Relaxed point defects in Hf8C4N (R-3m)

Each is one defect in a periodic cell, named by the atoms that it adds and removes. Nearby atoms may have rearranged, and its site needn't be the most stable one. Unless it was free, the lattice is the bulk crystal's, which may come from another functional.

One interstitial C atom (C29Hf56N7), relaxed in r2SCAN with the lattice free:
92
Lattice="-8.1701 -2.8302 0 6.5361 -5.6604 0 -19.6083 3.7736 21.083" pbc="T T T"
N -3.268 -5.663 0.004
N 0.003 -5.662 0.004
N 3.269 -5.661 -0.002
N -8.168 -2.831 0.002
N -4.901 -2.832 0.002
N -1.633 -2.83 0.004
N 1.635 -2.831 0.002
Hf -4.898 -4.722 1.349
Hf -6.532 -1.883 1.349
Hf -0.004 -1.888 1.349
Hf -3.268 -7.547 1.353
Hf -1.633 -4.718 1.354
Hf 1.635 -4.72 1.353
Hf -3.265 -1.887 1.353
C -4.903 -6.605 2.643
C -1.632 -6.605 2.64
C -6.535 -3.775 2.647
C -3.267 -3.775 2.64
C 0.001 -3.774 2.64
C -4.899 -0.947 2.643
C -1.631 -0.942 2.643
Hf -6.537 -5.664 3.91
Hf -3.262 -5.662 3.916
Hf -0.001 -5.657 3.916
Hf -8.17 -2.828 3.91
Hf -4.897 -2.832 3.91
Hf -1.635 -2.835 3.916
Hf -3.267 -0.001 3.912
Hf -8.17 -6.604 6.653
Hf -9.799 -3.778 6.651
Hf -6.535 -3.775 6.658
Hf -3.267 -3.776 6.653
Hf -11.436 -0.939 6.651
Hf -8.168 -0.944 6.653
Hf -4.906 -0.946 6.651
C -9.803 -5.661 7.898
C -6.534 -5.66 7.9
C -11.437 -2.831 7.881
C -8.168 -2.832 7.9
C -4.902 -2.831 7.9
C -9.803 -0.002 7.898
C -6.534 -0.001 7.898
Hf -11.438 -4.716 9.137
Hf -8.171 -4.72 9.149
Hf -4.898 -4.719 9.149
Hf -13.068 -1.888 9.137
Hf -9.805 -1.89 9.137
Hf -6.535 -1.885 9.149
Hf -8.169 0.942 9.15
Hf -13.086 -5.663 11.909
Hf -14.705 -2.84 11.899
Hf -11.437 -2.831 11.861
Hf -8.16 -2.844 11.909
Hf -16.331 0.003 11.899
Hf -13.064 0.013 11.909
Hf -9.81 0.004 11.899
C -11.437 -4.722 13.132
C -13.074 -1.885 13.132
C -9.799 -1.887 13.132
C -14.711 -4.72 13.171
C -16.339 -1.888 13.152
C -14.701 0.938 13.171
C -11.435 0.948 13.171
Hf -16.331 -3.767 14.386
Hf -13.022 -3.744 14.409
Hf -9.854 -3.748 14.409
Hf -17.97 -0.955 14.386
Hf -11.434 -1.002 14.409
Hf -14.716 -0.942 14.386
Hf -13.071 1.886 14.418
C -11.437 -2.831 15.797
Hf -18.02 -4.751 17.159
Hf -16.339 -1.888 17.17
Hf -13.019 -1.912 17.159
Hf -19.613 -1.849 17.19
Hf -21.272 0.918 17.19
Hf -14.668 0.928 17.19
Hf -17.978 1 17.159
C -19.603 -3.761 18.45
C -16.329 -3.767 18.439
C -17.971 -0.957 18.439
C -14.717 -0.939 18.439
C -19.621 1.883 18.45
C -16.329 1.875 18.45
C -21.241 -0.944 18.466
Hf -21.238 -2.837 19.749
Hf -17.971 -2.838 19.739
Hf -14.701 -2.826 19.739
Hf -22.882 -0.001 19.749
Hf -19.604 0.005 19.749
Hf -16.346 0 19.739
Hf -17.973 2.829 19.748
